Relaxed structures: I-42d CuGaTe2(110) on F-43m ZnTe(110)

1 cell of CuGaTe2(110) on 2 of ZnTe(110), with [1-11] along [1-1-2]; the film is strained by +1.7% and +1.4% in the plane and −1.0% along its normal. The learned potential PET-MAD placed the film on the substrate, for up to three pairs of terminations. DFT then relaxed up to 6 Å on each side of the interface, with the rest of the substrate held and the rest of the film rigid, and the same atoms of each slab alone.

The interface (11 Cu, 11 Ga, 40 Te and 18 Zn atoms), relaxed in r2SCAN+rVV10:
80
Lattice="4.303 6.0853 0 -4.303 6.0853 0 0 0 56" pbc="T T F"
Te -2.155 4.4 7.6
Te 2.148 4.4 7.6
Zn -0.005 5.62 8.328
Zn -0.005 11.705 8.328
Zn -2.153 3.059 9.861
Zn 2.15 3.059 9.861
Te -0.003 1.528 9.965
Te -0.003 7.613 9.965
Te -2.151 4.547 12.069
Te 2.152 4.547 12.069
Zn 0.001 6.075 12.112
Zn 0.001 12.16 12.112
Te 0 1.521 14.235
Zn -2.151 3.043 14.235
Zn 2.151 3.043 14.235
Te 0 7.607 14.235
Zn 0 0 16.387
Te -2.151 4.564 16.387
Te 2.151 4.564 16.387
Zn 0 6.085 16.387
Te 0 1.521 18.538
Zn -2.151 3.043 18.538
Zn 2.151 3.043 18.538
Te 0 7.607 18.538
Te -2.15 4.566 20.676
Te 2.151 4.565 20.689
Zn -4.298 6.089 20.686
Zn -0.004 6.089 20.681
Te -0.01 1.522 22.836
Zn -2.154 3.08 22.843
Te 0.014 7.608 22.821
Zn -2.145 9.106 22.821
Te -2.141 4.51 25.016
Te 2.14 4.593 24.97
Zn -4.224 6.06 24.963
Zn -0.091 6.119 24.986
Te -0.039 1.586 27.09
Te 0.068 7.587 27.139
Ga -2.054 9.101 27.108
Cu 2.114 9.133 27.11
Te -2.092 4.578 29.155
Te 2.099 4.576 29.232
Cu -0.001 6.086 29.2
Ga 0.009 12.144 29.211
Te -0.043 7.619 31.249
Te 0.047 1.535 31.338
Cu -2.147 9.122 31.286
Ga 2.147 9.129 31.297
Te 2.203 4.581 33.337
Te -2.193 4.58 33.442
Ga 0.005 6.084 33.391
Cu 0.005 12.159 33.391
Te -0.042 1.537 35.44
Te 0.051 7.624 35.545
Ga -2.146 9.126 35.491
Cu 2.156 9.116 35.49
Te -2.099 4.581 37.539
Te 2.11 4.58 37.645
Ga -4.298 6.084 37.594
Cu 0.005 6.074 37.594
Te -0.042 7.623 39.642
Te 0.051 1.538 39.748
Ga -2.146 3.041 39.694
Cu -2.147 9.116 39.693
Te 2.203 4.581 41.742
Te -2.193 4.58 41.847
Ga 0.005 6.084 41.796
Cu 0.005 12.159 41.796
Te -0.033 1.522 43.841
Cu -2.136 3.022 43.908
Ga 2.143 3.054 43.9
Te 0.039 7.633 43.958
Te -2.028 4.625 45.931
Te 2.095 4.614 46.031
Ga 0.032 12.119 45.984
Cu 0.045 6.254 46.146
Cu -2.054 8.645 47.485
Ga 2.051 8.64 47.502
Te 0.034 1.432 48.146
Te -0.016 7.497 48.4

The strained slab of I-42d CuGaTe2(110) alone (11 Cu, 11 Ga and 22 Te atoms), relaxed in r2SCAN+rVV10:
44
Lattice="4.303 6.0853 0 -4.303 6.0853 0 0 0 35.84" pbc="T T F"
Te 0.037 7.513 7.138
Te -0.019 1.453 7.38
Ga -2.036 8.66 8.017
Cu 2.077 8.67 8.01
Cu -0.044 6.252 9.374
Te -2.086 4.613 9.486
Ga -0.018 12.129 9.534
Te 2.037 4.635 9.58
Cu 2.142 3.034 11.6
Ga -2.131 3.055 11.617
Te -0.031 7.635 11.557
Te 0.047 1.519 11.67
Te 2.203 4.582 13.662
Ga 0.005 6.085 13.716
Cu 0.005 12.16 13.716
Te -2.194 4.581 13.767
Te -0.042 1.538 15.764
Ga -2.146 9.127 15.816
Cu 2.155 9.117 15.815
Te 0.051 7.625 15.87
Te -2.1 4.582 17.864
Ga -4.298 6.085 17.918
Cu 0.004 6.075 17.918
Te 2.109 4.581 17.969
Ga -2.146 3.042 20.018
Te -0.042 7.624 19.967
Cu -2.148 9.117 20.017
Te 0.051 1.54 20.072
Te 2.203 4.582 22.067
Ga 0.005 6.085 22.121
Cu 0.005 12.16 22.121
Te -2.194 4.581 22.172
Te -0.033 1.524 24.165
Cu -2.136 3.023 24.232
Ga 2.143 3.055 24.225
Te 0.038 7.634 24.283
Te -2.029 4.627 26.256
Ga 0.031 12.12 26.308
Te 2.095 4.615 26.356
Cu 0.044 6.255 26.471
Cu -2.054 8.646 27.809
Ga 2.05 8.641 27.827
Te 0.033 1.433 28.471
Te -0.017 7.498 28.725
